Relaxed surfaces of MnCuS4 (P21/c)

Miller indices refer to the conventional cell with roughly a = 5.9 Å, b = 5.9 Å, c = 5.9 Å, beta = 90.2°. A slab's termination, or an adsorbate's site, needn't be the most stable one. Unless it was free, the lattice is the bulk crystal's, which may come from another functional.

A (010) slab (4 Cu, 4 Mn and 16 S atoms, net moment 16.3 μB), relaxed in r2SCAN:
24
Lattice="5.9249 0 0 0.0308 5.8764 0 0 0 24.3571" pbc="T T F"
S 2.319 2.268 7.142
S 0.647 5.149 7.113
Cu 0.145 2.946 7.933
Mn 2.901 5.858 7.854
S 5.342 0.597 8.174
S 3.597 3.478 8.24
S 0.634 3.556 10.149
S 2.375 0.681 10.159
Mn 5.886 0.052 10.64
Cu 3 2.984 10.69
S 5.327 2.403 11.325
S 3.561 5.289 11.305
S 2.365 2.403 13.032
S 0.599 5.289 13.052
Mn 2.923 0.052 13.717
Cu 0.037 2.984 13.667
S 5.338 0.681 14.198
S 3.596 3.556 14.208
S 0.634 3.478 16.118
S 2.379 0.597 16.183
Cu 3.107 2.946 16.424
Mn 5.864 5.858 16.503
S 5.281 2.268 17.215
S 3.609 5.149 17.244

A (001) slab (4 Cu, 4 Mn and 16 S atoms, net moment 16.3 μB), relaxed in r2SCAN:
24
Lattice="5.9103 0 0 0 5.8764 0 0 0 24.3698" pbc="T T F"
S 3.637 5.169 7.113
S 0.715 3.514 7.15
Cu 2.959 3.028 7.939
Mn 5.895 5.771 7.861
S 2.409 0.596 8.174
S 5.332 2.326 8.246
S 2.299 3.469 10.154
S 5.283 5.183 10.171
Mn 2.902 5.863 10.639
Cu 5.871 2.862 10.69
S 0.539 0.57 11.311
S 3.529 2.316 11.329
S 0.574 3.452 13.041
S 3.494 5.198 13.059
Cu 2.916 2.905 13.679
Mn 5.857 5.781 13.731
S 2.328 0.585 14.199
S 5.254 2.299 14.216
S 2.377 3.442 16.124
S 5.364 5.172 16.196
Cu 0.004 2.739 16.43
Mn 2.94 5.873 16.509
S 3.67 2.254 17.22
S 0.682 0.599 17.257

A (100) slab (4 Cu, 4 Mn and 16 S atoms, net moment 17.1 μB), relaxed in r2SCAN with the first 12 atoms held:
24
Lattice="5.9249 0 0 0 5.9103 0 0 0 24.2926" pbc="T T F"
S 0.605 3.535 10.017
S 3.568 5.331 10.017
Mn 0.031 0 10.647
Mn 2.993 2.955 10.647
S 2.419 0.58 11.276
S 5.381 2.376 11.276
S 2.404 3.561 13.016
S 5.367 5.304 13.016
Cu 3.009 0 13.585
Cu 0.046 2.955 13.585
S 0.65 0.606 14.153
S 3.613 2.349 14.153
S 2.199 3.618 7.114
S 5.161 5.247 7.114
Cu 5.856 3.065 7.806
Cu 2.893 5.8 7.806
S 0.515 0.601 8.123
S 3.478 2.355 8.123
S 0.548 3.539 16.08
S 3.51 5.326 16.08
Mn 0.003 0.077 16.431
Mn 2.965 2.878 16.431
S 2.291 0.612 17.27
S 5.254 2.344 17.27

A (021) slab (8 Cu, 8 Mn and 32 S atoms, net moment 30.5 μB), relaxed in r2SCAN with the first 18 atoms held:
48
Lattice="5.8764 0 0 -0.0621 13.2417 0 0 0 24.8917" pbc="T T F"
S 2.367 3.446 10.604
S 0.595 10.035 10.591
S 2.351 6.876 10.842
S 0.642 0.245 10.876
Mn -0.016 6.608 11.652
Cu 2.892 13.229 11.652
S 5.203 12.97 12.429
S 3.494 6.34 12.463
S 5.25 3.181 12.714
S 3.479 9.769 12.701
Cu 2.938 3.957 12.975
Mn -0.031 10.578 12.975
S 0.627 4.733 13.235
S 2.335 11.386 13.248
S 2.382 1.574 13.486
S 0.611 8.185 13.52
Mn 0.016 1.306 14.297
Cu 2.923 7.927 14.297
S 5.459 10.048 7.244
S 5.204 0.442 7.508
S 3.645 7.016 7.528
Mn 0.051 7.926 7.896
S 2.365 8.592 7.866
S 0.709 1.892 7.993
Cu 2.898 0.922 8.182
S 0.696 5.622 8.198
S 2.273 11.978 8.155
Mn 5.794 11.705 8.843
Cu 2.971 5.432 9.131
S 5.281 4.996 9.696
S 3.461 11.533 9.776
S 3.58 1.853 10.118
S 5.203 8.462 10.177
Cu 2.881 9.232 10.246
Mn 0.067 2.617 10.257
S 3.539 0.953 15.121
S 5.249 7.616 15.093
S 5.198 11.26 15.321
S 3.541 4.645 15.441
Cu 2.772 11.899 15.47
Mn 0.053 5.187 15.558
Cu 2.441 2.76 15.861
S 2.259 6.209 15.882
S 0.613 12.759 15.903
S 0.308 2.952 16.187
S 2.402 9.682 16.327
Mn 5.805 9.374 16.723
S 3.721 9.205 17.855
